Relaxed point defects in Ag2CdSnS4 (I-4)

Each is one defect in a periodic cell, named by the atoms that it adds and removes. Nearby atoms may have rearranged, and its site needn't be the most stable one. Unless it was free, the lattice is the bulk crystal's, which may come from another functional.

One S vacancy (Ag12Cd6S23Sn6, charge +2), loosely relaxed in r2SCAN:
47
Lattice="2.9402 -8.8206 -5.6963 2.9402 8.8206 -5.6963 8.8206 -2.9402 5.6963" pbc="T T T"
Ag 5.797 -3.311 -8.49
Cd 9.133 -0.494 -8.076
Ag 5.415 3.243 -8.053
S 7.145 -1.564 -7.097
S 4.426 1.255 -7.089
S 4.207 -4.469 -6.911
Sn 6.386 -5.163 -6.293
Ag 8.878 -2.955 -5.733
Sn 5.883 -0.037 -5.679
S 7.439 1.308 -4.435
S 10.408 -1.448 -4.327
S 4.522 4.427 -4.324
S 13.188 -4.663 -4.241
S 7.329 -4.452 -4.235
S 4.453 -1.34 -4.239
Cd 6.1 2.859 -3.019
Cd 11.738 -3.068 -2.896
Ag 2.911 0.14 -2.859
Ag 8.837 -5.959 -2.84
Cd 5.83 -2.913 -2.838
Ag 8.868 -0.079 -2.834
S 4.386 1.658 -1.478
S 10.264 -10.179 -1.363
S 10.127 -4.346 -1.414
S 7.371 -1.504 -1.405
S 1.573 -1.441 -1.38
S 10.244 1.533 -1.445
S 7.447 4.326 -1.414
S 7.444 -7.451 -1.333
S 4.339 -4.323 -1.336
Ag 11.326 5.495 -0.343
Ag 11.819 0.026 -0.119
Ag 5.87 0.062 -0.062
Ag 5.955 -5.818 0.005
Sn 2.921 -2.888 0.015
Sn 8.785 -2.893 -0.026
Sn 8.814 2.865 -0.027
Sn 8.894 -8.803 0.086
Ag 11.657 -5.653 0.106
S 4.366 -1.463 1.336
S 10.25 -1.487 1.296
S 10.289 -7.361 1.422
S 7.403 -4.28 1.395
S 7.377 1.509 1.353
Cd 8.828 -5.799 2.845
Cd 8.82 -0.039 2.757
Ag 5.882 -2.864 2.875

One S vacancy (Ag12Cd6S23Sn6, charge -2), loosely relaxed in r2SCAN:
47
Lattice="2.9402 -8.8206 -5.6963 2.9402 8.8206 -5.6963 8.8206 -2.9402 5.6963" pbc="T T T"
Ag 6.027 -3.114 -8.266
Ag 5.464 3.217 -8.142
S 7.369 -1.226 -7.251
S 4.468 1.26 -7.112
S 4.547 -4.666 -7.012
Ag 8.882 -2.792 -5.78
Ag 3.06 2.987 -5.801
Ag 3.065 -3.06 -5.713
Sn 5.957 -0.021 -5.69
Ag 8.724 2.958 -5.464
Sn 5.73 -6.236 -5.441
S 7.297 -4.449 -4.623
S 10.415 -1.377 -4.38
S 4.568 -1.462 -4.337
S 4.521 4.507 -4.34
S 7.243 1.393 -4.192
S 13.108 -4.734 -4.082
Cd 5.674 -8.427 -3.19
Ag 8.762 -5.823 -3.043
Cd 6.028 -3.101 -2.95
Cd 11.614 -2.978 -2.925
Ag 8.927 -0.054 -2.866
Ag 3.008 0.013 -2.925
Cd 5.808 2.996 -2.738
S 6.915 -6.932 -1.708
S 10.221 -4.474 -1.387
S 7.441 -1.605 -1.415
S 4.351 1.495 -1.381
S 10.268 1.573 -1.412
S 7.5 4.336 -1.373
S 10.521 -10.337 -1.292
S 4.401 -4.299 -1.339
S 1.584 -1.401 -1.283
Sn 8.78 -8.594 -0.31
Ag 5.871 -0.057 -0.073
Sn 8.846 -3.013 -0.04
Sn 3.012 -2.866 0.012
Sn 8.8 2.843 0.035
Ag 11.38 5.442 -0.024
S 10.325 -1.566 1.226
S 7.409 -4.279 1.438
S 7.42 1.407 1.407
S 10.282 -7.305 1.453
S 4.29 -1.453 1.496
Cd 8.945 -0.128 2.839
Cd 8.921 -5.774 2.858
Ag 5.953 -2.741 2.982

One S vacancy (Ag12Cd6S23Sn6, charge +1, atomic moments summing to 0.7 μB), relaxed in r2SCAN:
47
Lattice="2.9402 -8.8206 -5.6963 2.9402 8.8206 -5.6963 8.8206 -2.9402 5.6963" pbc="T T T"
Ag 5.702 -3.203 -8.584
Cd 9.145 -0.513 -8.064
Ag 5.407 3.263 -8.051
S 7.141 -1.553 -7.103
S 4.42 1.266 -7.089
S 4.261 -4.498 -6.881
Sn 6.63 -4.992 -6.458
Ag 3 2.976 -5.781
Ag 8.826 -3.016 -5.655
Sn 5.887 -0.035 -5.684
Sn 5.852 5.908 -5.677
Ag 2.918 -2.764 -5.619
Sn 11.838 0.003 -5.609
S 7.439 1.333 -4.455
S 13.129 -4.584 -4.299
S 10.384 -1.452 -4.339
S 4.521 4.432 -4.312
S 4.462 -1.326 -4.236
S 7.284 -4.512 -4.146
Cd 6.022 2.767 -2.977
Cd 11.693 -3.055 -2.866
Cd 5.866 -2.902 -2.858
Ag 2.902 0.154 -2.852
Ag 8.854 -5.967 -2.84
Ag 8.853 -0.072 -2.847
Ag 8.789 5.934 -2.824
S 10.24 -10.172 -1.399
S 10.148 -4.367 -1.363
S 4.344 -4.303 -1.356
S 1.573 -1.467 -1.392
S 7.378 -1.49 -1.377
S 10.234 1.527 -1.432
S 4.386 1.561 -1.429
S 7.417 4.298 -1.429
S 7.457 -7.463 -1.331
Ag 11.33 5.506 -0.408
Ag 5.957 -5.804 -0.035
Sn 8.79 -2.892 -0.019
Ag 5.869 0.075 -0.043
Sn 8.785 2.866 -0.032
S 4.355 -1.479 1.336
S 10.241 -1.488 1.309
S 10.274 -7.358 1.419
S 7.397 -4.284 1.395
S 7.41 1.489 1.38
Cd 8.811 -5.81 2.849
Cd 8.9 0.006 2.822

One S vacancy (Ag12Cd6S23Sn6, charge -1, atomic moments summing to 0.7 μB), loosely relaxed in r2SCAN:
47
Lattice="2.9402 -8.8206 -5.6963 2.9402 8.8206 -5.6963 8.8206 -2.9402 5.6963" pbc="T T T"
Ag 5.938 -3.103 -8.279
Ag 5.474 3.193 -8.199
S 7.342 -1.226 -7.251
S 4.434 1.292 -7.113
S 4.59 -4.702 -6.913
Ag 3.128 -3.002 -5.772
Ag 8.748 -2.89 -5.802
Ag 3.006 2.979 -5.752
Sn 5.943 0.019 -5.704
Ag 8.808 2.961 -5.68
Sn 5.743 -6.307 -5.324
S 7.28 -4.509 -4.485
S 4.561 -1.405 -4.329
S 10.314 -1.45 -4.339
S 7.253 1.472 -4.279
S 4.49 4.517 -4.33
S 13.17 -4.66 -4.172
Cd 5.762 -8.482 -3.149
Ag 8.801 -5.806 -2.977
Cd 5.997 -3.033 -2.942
Cd 11.662 -3.013 -2.91
Ag 8.827 0.017 -2.878
Ag 3.039 0.055 -2.875
Cd 5.788 2.974 -2.753
S 7.299 -7.285 -1.512
S 10.356 -10.209 -1.357
S 4.38 -4.324 -1.408
S 7.455 -1.581 -1.422
S 10.258 1.563 -1.427
S 7.468 4.346 -1.377
S 10.25 -4.439 -1.345
S 1.566 -1.425 -1.349
S 4.355 1.506 -1.315
Ag 11.394 5.562 -0.195
Sn 8.777 -8.746 -0.055
Ag 5.924 -0.032 -0.076
Sn 8.861 -2.962 -0.024
Sn 2.978 -2.891 -0.009
Sn 8.815 2.882 0.007
S 10.293 -1.541 1.311
S 10.275 -7.309 1.383
S 7.398 -4.289 1.383
S 4.322 -1.473 1.419
S 7.444 1.465 1.401
Cd 8.861 -5.788 2.832
Ag 5.916 -2.844 2.916
Cd 8.963 0.004 2.867

One Ag vacancy (Ag11Cd6S24Sn6, charge -1), loosely relaxed in r2SCAN:
47
Lattice="2.9402 -8.8206 -5.6963 2.9402 8.8206 -5.6963 8.8206 -2.9402 5.6963" pbc="T T T"
Ag 5.859 -2.902 -8.609
S 4.51 -4.465 -7.096
S 7.295 -1.397 -7.109
S 4.473 1.401 -7.105
Sn 5.869 -5.894 -5.675
Ag 2.95 -2.965 -5.684
Ag 8.851 -2.915 -5.709
Sn 5.879 -0.005 -5.729
Ag 2.939 2.933 -5.693
Ag 8.835 2.944 -5.67
S 4.426 -7.339 -4.431
S 13.21 -4.434 -4.405
S 7.308 -4.457 -4.338
S 4.473 -1.387 -4.318
S 10.361 -1.383 -4.315
S 7.277 1.388 -4.323
S 4.49 4.466 -4.331
Cd 5.852 -8.779 -2.929
Ag 2.985 -5.919 -2.914
Cd 11.797 -2.979 -2.914
Cd 5.88 -2.949 -2.861
Cd 5.881 2.937 -2.851
Ag 8.825 -5.879 -2.844
Ag 2.894 -0.03 -2.791
Ag 8.811 -0.004 -2.839
Ag 8.849 5.915 -2.775
S 7.388 -7.412 -1.391
S 4.358 -4.375 -1.394
S 10.238 -4.333 -1.379
S 7.412 -1.552 -1.371
S 4.346 1.54 -1.385
S 10.21 1.529 -1.38
S 7.423 4.317 -1.381
S 10.279 -10.276 -1.284
S 1.492 -1.495 -1.299
Sn 8.836 -8.83 -0.045
Sn 2.93 -2.935 -0.047
Sn 8.826 -2.946 0.019
Ag 5.853 -0.022 0.019
Sn 8.835 2.94 0.039
S 10.201 -7.414 1.387
S 7.424 -4.342 1.412
S 4.344 -1.581 1.394
S 10.219 -1.53 1.401
S 7.407 1.504 1.384
Cd 8.86 -5.857 2.909
Cd 8.784 -0.03 2.92

One Cd vacancy (Ag12Cd5S24Sn6, charge -2), relaxed in r2SCAN:
47
Lattice="2.9402 -8.8206 -5.6963 2.9402 8.8206 -5.6963 8.8206 -2.9402 5.6963" pbc="T T T"
Ag 5.981 -3.054 -8.625
Cd 8.815 -0.049 -8.55
Ag 5.875 2.959 -8.495
S 4.48 -4.478 -7.055
S 7.283 -1.45 -7.072
S 4.476 1.378 -7.064
Ag 8.91 -3.065 -5.78
Sn 5.929 -5.945 -5.741
Ag 2.947 -2.933 -5.688
Sn 5.965 0.041 -5.656
Sn 11.753 -0.015 -5.707
Sn 5.817 5.84 -5.651
Ag 2.948 8.793 -5.682
Ag 8.719 2.856 -5.591
Ag 3.043 3.027 -5.594
S 4.466 -7.28 -4.294
S 7.244 -4.462 -4.311
S 13.177 -4.522 -4.296
S 4.465 -1.372 -4.339
S 10.344 -1.416 -4.322
S 7.123 1.501 -4.202
S 4.658 4.371 -4.213
Ag 8.807 -5.883 -2.89
Cd 5.855 -2.901 -2.854
Cd 11.789 -2.948 -2.856
Ag 8.753 0.097 -2.941
Ag 3.046 0.107 -2.752
Cd 11.717 2.948 -2.831
Ag 8.708 5.813 -2.765
S 4.452 1.731 -1.495
S 7.319 4.168 -1.507
S 10.223 -10.228 -1.406
S 7.403 -7.417 -1.378
S 4.354 -4.31 -1.372
S 10.205 -4.34 -1.393
S 1.559 -1.525 -1.424
S 7.42 -1.5 -1.388
S 10.233 1.508 -1.357
Ag 5.775 0.118 -0.082
Sn 8.776 2.991 -0.071
Sn 8.801 -2.924 -0.007
S 4.362 -1.527 1.34
S 10.203 -7.416 1.382
S 7.384 -4.332 1.365
S 10.248 -1.552 1.369
S 7.439 1.529 1.365
Cd 8.86 0.016 2.832

One Cd vacancy (Ag12Cd5S24Sn6, charge -1, atomic moments summing to 0.8 μB), relaxed in r2SCAN:
47
Lattice="2.9402 -8.8206 -5.6963 2.9402 8.8206 -5.6963 8.8206 -2.9402 5.6963" pbc="T T T"
Ag 5.977 -3.05 -8.629
Cd 8.806 -0.033 -8.541
Ag 5.877 2.953 -8.504
S 4.494 -4.479 -7.064
S 7.287 -1.456 -7.068
S 4.481 1.392 -7.055
Ag 8.918 -3.074 -5.791
Sn 5.927 -5.936 -5.723
Ag 2.959 -2.938 -5.688
Sn 5.955 0.031 -5.659
Sn 11.749 -0.005 -5.7
Sn 5.845 5.849 -5.669
Ag 8.727 2.854 -5.61
Ag 2.991 3.014 -5.623
S 4.461 -7.282 -4.301
S 7.258 -4.455 -4.315
S 13.194 -4.511 -4.288
S 4.46 -1.362 -4.325
S 10.332 -1.423 -4.327
S 4.604 4.374 -4.267
S 7.156 1.492 -4.209
Ag 8.804 -5.886 -2.891
Cd 5.867 -2.895 -2.856
Ag 8.773 0.089 -2.94
Cd 11.782 -2.944 -2.844
Cd 11.73 2.955 -2.838
Ag 8.699 5.819 -2.769
Ag 3.026 0.127 -2.745
S 4.456 1.702 -1.47
S 7.33 4.164 -1.506
S 10.212 -10.228 -1.4
S 7.402 -7.408 -1.378
S 10.209 -4.352 -1.39
S 4.363 -4.318 -1.378
S 1.563 -1.512 -1.417
S 7.43 -1.495 -1.38
S 10.229 1.516 -1.358
Ag 5.785 0.093 -0.073
Sn 8.8 -2.944 -0.006
Sn 8.779 2.996 -0.048
Ag 11.757 5.861 0.002
S 10.211 -7.414 1.386
S 7.374 -4.332 1.377
S 10.245 -1.558 1.375
S 4.362 -1.522 1.351
S 7.433 1.529 1.365
Cd 8.847 0.012 2.842

One Sn vacancy (Ag12Cd6S24Sn5, charge -4), relaxed in r2SCAN:
47
Lattice="2.9402 -8.8206 -5.6963 2.9402 8.8206 -5.6963 8.8206 -2.9402 5.6963" pbc="T T T"
Ag 5.852 0.005 -11.262
Cd 8.691 -0.165 -8.463
Ag 6.056 -2.854 -8.433
Ag 5.727 2.898 -8.443
S 4.469 -4.465 -7.088
S 7.171 -1.265 -6.968
S 4.6 1.312 -6.975
Ag 8.646 -2.869 -5.891
Ag 3.069 2.826 -5.853
Sn 5.884 -5.881 -5.708
Sn 11.69 -0.01 -5.702
Sn 5.892 5.819 -5.702
Ag 3.028 -2.829 -5.506
Ag 8.779 2.831 -5.488
S 10.321 -1.454 -4.355
S 4.577 -1.288 -4.444
S 7.224 1.286 -4.427
S 4.489 -7.242 -4.282
S 7.259 -4.476 -4.303
S 4.481 4.458 -4.304
S 13.135 -4.507 -4.223
Cd 5.704 -2.82 -2.973
Cd 6.04 2.81 -2.995
Ag 3.035 -0.178 -2.922
Ag 8.756 0.108 -2.934
Ag 8.769 5.856 -2.856
Ag 8.815 -5.844 -2.839
Cd 11.776 2.894 -2.833
Cd 11.869 -2.733 -2.735
S 10.214 -10.234 -1.377
S 7.413 -7.437 -1.446
S 4.389 -4.37 -1.374
S 10.245 -4.321 -1.404
S 7.449 -1.574 -1.429
S 4.313 1.563 -1.446
S 1.503 -1.546 -1.327
S 10.244 1.516 -1.325
S 7.374 4.341 -1.344
Ag 5.901 0.02 -0.118
Sn 8.848 -2.933 -0.015
Sn 8.842 2.979 0.003
S 10.216 -7.403 1.305
S 4.362 -1.515 1.313
S 7.441 -4.355 1.383
S 10.232 -1.539 1.406
S 7.417 1.536 1.361
Cd 8.835 0.002 2.851

One Sn vacancy (Ag12Cd6S24Sn5, charge -3, atomic moments summing to 0.7 μB), relaxed in r2SCAN:
47
Lattice="2.9402 -8.8206 -5.6963 2.9402 8.8206 -5.6963 8.8206 -2.9402 5.6963" pbc="T T T"
Ag 5.86 0.002 -11.275
Ag 6.048 -2.89 -8.469
Cd 8.699 -0.119 -8.467
Ag 5.774 2.946 -8.473
S 4.467 -4.457 -7.072
S 7.192 -1.325 -7.002
S 4.585 1.378 -7.025
Ag 8.685 -2.876 -5.833
Ag 3.038 2.839 -5.811
Sn 5.893 -5.878 -5.714
Sn 11.696 -0.02 -5.701
Sn 5.894 5.833 -5.699
Ag 3.003 -2.844 -5.479
Ag 8.761 2.859 -5.478
S 4.569 -1.284 -4.469
S 7.205 1.296 -4.45
S 4.491 -7.241 -4.287
S 7.26 -4.467 -4.299
S 10.326 -1.449 -4.316
S 4.489 4.443 -4.306
S 13.144 -4.519 -4.24
Cd 5.709 -2.809 -2.982
Ag 8.742 0.12 -2.96
Cd 6.035 2.8 -2.969
Ag 3.037 -0.182 -2.928
Ag 8.781 5.862 -2.865
Ag 8.803 -5.849 -2.84
Cd 11.772 2.918 -2.834
Cd 11.864 -2.816 -2.736
S 10.216 -10.24 -1.372
S 7.408 -7.43 -1.416
S 4.398 -4.357 -1.367
S 10.247 -4.345 -1.388
S 7.452 -1.566 -1.445
S 4.311 1.549 -1.445
S 1.509 -1.54 -1.329
S 10.241 1.504 -1.345
S 7.379 4.349 -1.347
Ag 5.897 0.003 -0.115
Sn 8.85 -2.922 -0.022
Sn 8.828 2.959 0.004
S 10.213 -7.419 1.334
S 4.351 -1.51 1.333
S 7.445 -4.345 1.372
S 10.24 -1.541 1.413
S 7.405 1.526 1.365
Cd 8.836 0.007 2.861

One interstitial S atom (Ag12Cd6S25Sn6, charge -2), loosely relaxed in r2SCAN:
49
Lattice="2.9402 -8.8206 -5.6963 2.9402 8.8206 -5.6963 8.8206 -2.9402 5.6963" pbc="T T T"
Ag 5.909 2.81 -8.551
Cd 8.911 -0.196 -8.51
Ag 5.738 -2.643 -8.436
S 7.286 -1.453 -6.992
S 4.374 1.479 -7.034
S 4.323 -4.459 -6.58
Ag 8.947 -3.08 -5.775
Sn 5.822 0.034 -5.729
Sn 11.797 -0.045 -5.688
Ag 8.744 2.896 -5.737
Sn 5.896 -5.878 -5.59
S 13.104 -4.069 -4.408
S 10.275 -1.389 -4.384
S 7.247 1.388 -4.355
S 7.406 -4.496 -4.299
S 4.798 4.558 -4.311
S 4.601 -7.401 -4.199
S 4.449 -1.284 -4.247
Cd 5.909 -2.942 -3.03
Ag 8.652 -0.127 -2.924
Ag 2.776 0.106 -2.851
Ag 8.786 -5.993 -2.781
Cd 11.646 -2.849 -2.819
Cd 6.028 3.012 -2.782
Ag 8.851 5.834 -2.749
S 10.06 1.565 -1.728
S 4.439 -4.369 -1.544
S 4.255 1.651 -1.487
S 10.293 -10.172 -1.429
S 10.185 -4.393 -1.422
S 1.64 -1.597 -1.364
S 7.341 -1.618 -1.414
S 7.39 -7.498 -1.338
S 7.604 4.226 -1.274
Ag 5.798 0.092 -0.206
Ag 11.571 0.06 -0.239
Ag 0.162 0.079 -0.07
Sn 8.705 -3.068 -0.029
Sn 3.18 -2.957 -0.029
Ag 11.612 -5.703 0.212
Sn 9.063 2.766 0.223
S 10.046 -1.676 1.306
S 4.561 -1.5 1.334
S 7.189 1.533 1.275
S 10.218 -7.486 1.447
S 7.325 -4.46 1.367
S 10.613 1.459 1.607
Cd 8.813 0.185 2.83
Cd 8.858 -5.862 2.864

One interstitial S atom (Ag12Cd6S25Sn6, charge -1, atomic moments summing to 0.8 μB), relaxed in r2SCAN:
49
Lattice="2.9402 -8.8206 -5.6963 2.9402 8.8206 -5.6963 8.8206 -2.9402 5.6963" pbc="T T T"
Ag 5.926 2.859 -8.562
Cd 8.881 -0.127 -8.545
Ag 5.668 -2.822 -8.371
S 7.243 -1.427 -7.061
S 4.418 1.466 -7.068
S 4.343 -4.402 -6.681
Ag 8.924 -3.029 -5.799
Sn 5.834 0.036 -5.712
Ag 8.772 2.92 -5.74
Sn 5.916 -5.848 -5.641
S 10.296 -1.394 -4.385
S 7.281 1.386 -4.359
S 4.582 -7.334 -4.263
S 7.386 -4.452 -4.329
S 13.157 -4.192 -4.317
S 4.449 -1.301 -4.267
S 4.774 4.551 -4.284
Cd 5.906 -2.928 -2.99
Ag 8.7 -0.101 -2.898
Ag 8.75 -5.949 -2.804
Cd 11.654 -2.858 -2.829
Ag 2.818 0.062 -2.819
Cd 6.06 3.001 -2.787
Ag 8.855 5.858 -2.779
S 10.136 1.522 -1.653
S 4.426 -4.352 -1.511
S 4.273 1.658 -1.505
S 10.289 -10.198 -1.391
S 7.387 -7.481 -1.357
S 10.18 -4.383 -1.434
S 7.351 -1.586 -1.406
S 1.613 -1.59 -1.347
S 7.612 4.262 -1.282
Ag 5.778 0.089 -0.182
Ag 11.637 -0.026 -0.122
Sn 8.847 -8.844 -0.002
Sn 8.709 -3.054 -0.043
Sn 3.151 -2.94 -0.017
Ag 0.12 0.039 -0.025
Ag 11.599 -5.706 0.196
Sn 9.01 2.774 0.187
S 10.073 -1.706 1.339
S 7.178 1.544 1.286
S 10.229 -7.469 1.424
S 7.346 -4.442 1.374
S 4.525 -1.49 1.35
S 10.585 1.392 1.572
Cd 8.742 0.124 2.808
Cd 8.867 -5.864 2.856

One interstitial Ag atom (Ag13Cd6S24Sn6, charge +1), relaxed in r2SCAN:
49
Lattice="2.9402 -8.8206 -5.6963 2.9402 8.8206 -5.6963 8.8206 -2.9402 5.6963" pbc="T T T"
Ag 5.788 -2.838 -8.603
S 4.637 1.372 -7.157
S 4.492 -4.391 -7.087
S 7.34 -1.429 -7.141
Ag 2.971 -8.752 -5.715
Sn 5.865 -5.83 -5.705
Ag 8.79 -2.895 -5.667
Sn 5.981 -0.072 -5.715
Sn 11.717 0.031 -5.671
Ag 8.791 2.91 -5.686
Ag 3.002 1.59 -5.456
S 13.128 -4.373 -4.362
S 4.497 -1.426 -4.359
S 4.454 -7.217 -4.316
S 7.287 -4.454 -4.319
S 10.341 -1.4 -4.296
S 7.306 1.369 -4.308
S 4.705 4.66 -4.132
Cd 5.886 -8.754 -2.876
Ag 2.985 -5.711 -2.898
Cd 5.88 -2.95 -2.853
Ag 8.754 -0.127 -2.853
Ag 3.016 -0.036 -2.898
Ag 8.777 -5.805 -2.782
Cd 11.721 -2.918 -2.813
Cd 5.933 2.842 -2.8
S 10.003 1.664 -1.496
S 10.21 -10.155 -1.35
S 7.396 -7.384 -1.369
S 1.556 -1.496 -1.366
S 4.288 1.558 -1.401
S 7.324 4.455 -1.424
S 4.366 -4.316 -1.348
S 10.195 -4.301 -1.312
S 7.344 -1.521 -1.345
Ag 11.724 -5.905 0.026
Sn 8.674 -2.978 0.032
Sn 3.06 -2.812 0.001
Ag 5.9 0.131 -0.016
Sn 8.701 3.1 -0.013
Ag 11.686 1.422 0.132
S 10.166 -7.37 1.411
S 7.285 -4.366 1.416
S 4.431 -1.405 1.383
S 7.358 1.661 1.379
S 9.941 -1.645 1.628
Cd 8.809 -5.794 2.852
Ag 5.872 -2.849 2.891
Cd 8.705 0.202 2.927

One interstitial Cd atom (Ag12Cd7S24Sn6, charge +2), loosely relaxed in r2SCAN:
49
Lattice="2.9402 -8.8206 -5.6963 2.9402 8.8206 -5.6963 8.8206 -2.9402 5.6963" pbc="T T T"
Ag 5.897 -2.789 -8.502
S 4.493 -4.327 -7.083
S 7.36 -1.299 -7.098
S 4.497 1.472 -7.05
Sn 5.841 -5.762 -5.68
Ag 8.835 -2.837 -5.662
Sn 6.075 0.106 -5.656
Cd 2.951 3.1 -5.686
S 4.438 -7.176 -4.316
S 7.3 -4.386 -4.329
S 13.176 -4.396 -4.295
S 4.665 -1.372 -4.305
S 10.304 -1.263 -4.29
S 7.34 1.579 -4.259
S 4.46 4.597 -4.287
Ag 8.742 -5.95 -2.974
Cd 11.691 -2.876 -2.967
Cd 5.901 -8.664 -2.873
Ag 2.943 -5.722 -2.903
Ag 8.79 0.11 -2.792
Cd 5.893 3.064 -2.793
Cd 5.918 -3.023 -2.737
Ag 3.128 -0.061 -2.732
S 10.023 -4.232 -1.452
S 7.383 -7.281 -1.35
S 1.504 -1.394 -1.371
S 7.284 -1.358 -1.404
S 4.301 1.69 -1.399
S 10.246 1.653 -1.395
S 10.197 -10.12 -1.337
S 4.282 -4.304 -1.323
S 7.429 4.444 -1.344
Ag 11.726 -11.648 0.036
Sn 8.778 -8.704 0.008
Ag 11.683 -5.918 -0.015
Sn 2.924 -2.8 -0.016
Sn 8.63 -2.772 -0.028
Ag 5.754 0.154 0.013
Sn 8.811 3.035 0.032
Ag 5.927 -5.737 0.057
Ag 11.686 -3.101 0.103
S 7.423 1.572 1.345
S 10.163 -7.308 1.424
S 7.346 -4.159 1.443
S 4.32 -1.438 1.392
S 10.145 -1.387 1.389
Cd 8.813 -5.697 2.821
Ag 5.806 -2.772 2.922
Cd 8.756 0.17 2.976

One interstitial Sn atom (Ag12Cd6S24Sn7, charge +4), loosely relaxed in r2SCAN:
49
Lattice="2.9402 -8.8206 -5.6963 2.9402 8.8206 -5.6963 8.8206 -2.9402 5.6963" pbc="T T T"
Ag 5.708 -2.879 -8.636
S 7.25 -1.508 -7.229
S 4.587 1.354 -7.151
S 4.5 -4.506 -7.015
Sn 5.95 -0.103 -5.771
Ag 8.821 2.884 -5.731
Sn 6.031 -5.901 -5.633
Ag 2.909 -2.991 -5.639
Ag 8.708 -2.826 -5.616
Sn 11.627 -0.028 -5.632
Ag 3.45 2.267 -5.189
S 4.477 -7.247 -4.365
S 13.088 -4.332 -4.413
S 4.498 -1.451 -4.377
S 7.286 1.379 -4.378
S 4.457 4.543 -4.439
S 7.406 -4.505 -4.245
S 10.233 -1.397 -4.207
Cd 5.823 2.901 -2.964
Cd 5.846 -8.856 -2.937
Ag 2.972 -5.833 -2.893
Cd 5.91 -2.952 -2.865
Ag 3.088 0.038 -2.907
Ag 8.839 -6.017 -2.771
Cd 11.699 -2.897 -2.78
Ag 8.756 0.071 -2.827
S 7.114 4.659 -1.627
S 1.539 -1.455 -1.492
S 7.36 -7.471 -1.415
S 4.384 -4.367 -1.42
S 10.248 -4.413 -1.352
S 7.427 -1.516 -1.382
S 4.45 1.507 -1.361
S 9.896 -10.467 -1.302
S 9.968 1.801 -1.343
Sn 2.99 -2.863 -0.165
Sn 8.493 3.436 -0.171
Sn 8.736 -3.042 -0.066
Ag 0.055 0.05 -0.058
Ag 6.182 0.132 0.064
Sn 10.278 1.168 1.122
S 4.359 -1.386 1.168
S 10.191 -7.474 1.37
S 7.375 -4.402 1.371
S 7.669 1.7 1.407
S 10.088 -1.552 1.482
Ag 5.729 -2.929 2.517
Cd 8.868 -5.884 2.829
Cd 8.923 -0.502 3.614

One interstitial Sn atom (Ag12Cd6S24Sn7, charge +2), loosely relaxed in r2SCAN:
49
Lattice="2.9402 -8.8206 -5.6963 2.9402 8.8206 -5.6963 8.8206 -2.9402 5.6963" pbc="T T T"
Ag 5.882 -2.792 -8.509
S 4.479 -4.401 -7.079
S 7.39 -1.39 -7.106
S 4.601 1.408 -7.089
Ag 2.956 -8.747 -5.684
Sn 5.861 -5.835 -5.679
Sn 6.01 -0.041 -5.69
Sn 11.69 0.033 -5.669
Ag 8.72 2.838 -5.741
Ag 8.806 -2.887 -5.597
Ag 2.885 1.266 -5.465
S 4.484 -1.42 -4.403
S 4.44 -7.22 -4.307
S 7.305 -4.473 -4.31
S 13.155 -4.399 -4.329
S 10.319 -1.354 -4.245
S 7.322 1.363 -4.241
S 4.701 4.681 -4.246
Cd 5.911 -8.747 -2.914
Ag 2.964 -5.719 -2.893
Cd 5.882 -2.935 -2.9
Ag 3.072 -0.07 -2.851
Ag 8.831 -5.855 -2.807
Cd 11.738 -2.893 -2.838
Cd 5.927 2.905 -2.822
Ag 8.889 0.026 -2.693
S 7.408 -7.382 -1.396
S 4.376 -4.312 -1.395
S 1.531 -1.46 -1.378
S 7.361 -1.505 -1.4
S 4.285 1.604 -1.43
S 7.324 4.52 -1.448
S 10.163 -10.206 -1.326
S 10.196 -4.293 -1.338
S 10.212 1.744 -1.348
Sn 3.074 -2.777 -0.096
Ag 5.902 0.144 -0.088
Ag 11.692 -5.909 0
Sn 8.557 -3.07 -0.028
Sn 8.679 3.176 -0.036
Sn 11.129 0.965 0.971
S 4.429 -1.389 1.319
S 7.398 1.641 1.324
S 10.177 -7.388 1.39
S 7.199 -4.455 1.386
S 9.814 -1.846 1.681
Cd 8.87 -5.749 2.776
Ag 5.873 -2.822 2.799
Cd 8.626 0.156 2.993

One interstitial Sn atom (Ag12Cd6S24Sn7, charge +3, atomic moments summing to 0.8 μB), loosely relaxed in r2SCAN:
49
Lattice="2.9402 -8.8206 -5.6963 2.9402 8.8206 -5.6963 8.8206 -2.9402 5.6963" pbc="T T T"
Ag 5.725 -2.858 -8.626
S 7.262 -1.495 -7.208
S 4.589 1.347 -7.158
S 4.503 -4.507 -7.006
Sn 5.948 -0.096 -5.76
Ag 8.809 2.885 -5.738
Sn 6.02 -5.894 -5.625
Ag 2.908 -2.994 -5.632
Ag 8.708 -2.822 -5.59
Sn 11.632 -0.024 -5.644
Ag 3.474 2.238 -5.172
S 4.477 -7.257 -4.365
S 13.073 -4.332 -4.419
S 4.499 -1.453 -4.372
S 7.279 1.379 -4.367
S 4.459 4.543 -4.431
S 7.396 -4.505 -4.234
S 10.241 -1.374 -4.208
Cd 5.826 2.908 -2.96
Cd 5.856 -8.854 -2.928
Ag 2.976 -5.834 -2.897
Cd 5.905 -2.952 -2.857
Ag 3.098 0.037 -2.903
Ag 8.857 -6.005 -2.774
Cd 11.692 -2.894 -2.795
Ag 8.75 0.07 -2.793
S 7.108 4.675 -1.63
S 1.55 -1.47 -1.492
S 7.369 -7.466 -1.418
S 4.371 -4.368 -1.418
S 10.256 -4.404 -1.353
S 7.423 -1.536 -1.369
S 4.433 1.522 -1.363
S 9.97 1.822 -1.381
S 9.914 -10.456 -1.31
Sn 8.493 3.435 -0.193
Sn 8.737 -3.056 -0.059
Sn 2.987 -2.874 -0.147
Ag 0.06 0.034 -0.063
Ag 6.145 0.138 0.045
Sn 10.268 1.166 1.11
S 4.345 -1.39 1.176
S 10.187 -7.476 1.369
S 7.369 -4.418 1.364
S 7.632 1.714 1.356
S 10.086 -1.596 1.48
Ag 5.752 -2.917 2.518
Cd 8.868 -5.882 2.821
Cd 8.954 -0.513 3.599
